Relaxed crystal structures

YRu4P12 (Im-3), relaxed in r2SCAN:
{"group": "Im-3", "cell": {"a": 8.052}, "sites": [["Y", "2a", 0, 0, 0], ["Ru", "8c", 0.25, 0.25, 0.25], ["P", "24g", 0, 0.1427, 0.357]]}

Li5Pt6P6 (Im-3m), relaxed in r2SCAN:
{"group": "Im-3m", "cell": {"a": 8.044}, "sites": [["Li", "8c", 0.25, 0.25, 0.25], ["Li", "2a", 0, 0, 0], ["Pt", "12d", 0.25, 0, 0.5], ["P", "12e", 0.3306, 0, 0]]}

Li4MnRh6P6 (Im-3m), relaxed in r2SCAN:
{"group": "Im-3m", "cell": {"a": 7.75}, "sites": [["Li", "8c", 0.25, 0.25, 0.25], ["Mn", "2a", 0, 0, 0], ["Rh", "12d", 0.25, 0, 0.5], ["P", "12e", 0.3191, 0, 0]]}

Sr4LaRh6P6 (Im-3m), relaxed in r2SCAN:
{"group": "Im-3m", "cell": {"a": 8.616}, "sites": [["Sr", "8c", 0.25, 0.25, 0.25], ["La", "2a", 0, 0, 0], ["Rh", "12d", 0.25, 0, 0.5], ["P", "12e", 0.3574, 0, 0]]}

ScMg4Rh6P6 (Im-3m), relaxed in r2SCAN:
{"group": "Im-3m", "cell": {"a": 8.016}, "sites": [["Mg", "8c", 0.25, 0.25, 0.25], ["Sc", "2a", 0, 0, 0], ["Rh", "12d", 0.25, 0, 0.5], ["P", "12e", 0.3337, 0, 0]]}

Li5Pt6P6 (Im-3m), relaxed in PBEsol:
{"group": "Im-3m", "cell": {"a": 7.985}, "sites": [["Li", "8c", 0.25, 0.25, 0.25], ["Li", "2a", 0, 0, 0], ["Pt", "12d", 0.25, 0, 0.5], ["P", "12e", 0.3274, 0, 0]]}

Ca4Rh6TlP6 (Im-3m), relaxed in r2SCAN:
{"group": "Im-3m", "cell": {"a": 8.408}, "sites": [["Ca", "8c", 0.25, 0.25, 0.25], ["Tl", "2a", 0, 0, 0], ["Rh", "12d", 0.25, 0, 0.5], ["P", "12e", 0.3566, 0, 0]]}

Ca4Rh6InP6 (Im-3m), relaxed in PBEsol:
{"group": "Im-3m", "cell": {"a": 8.264}, "sites": [["Ca", "8c", 0.25, 0.25, 0.25], ["In", "2a", 0, 0, 0], ["Rh", "12d", 0.25, 0, 0.5], ["P", "12e", 0.3479, 0, 0]]}

CeRu4P12 (Im-3), no spin, relaxed in r2SCAN:
{"group": "Im-3", "cell": {"a": 8.061}, "sites": [["Ce", "2a", 0, 0, 0], ["Ru", "8c", 0.25, 0.25, 0.25], ["P", "24g", 0, 0.1436, 0.3563]]}
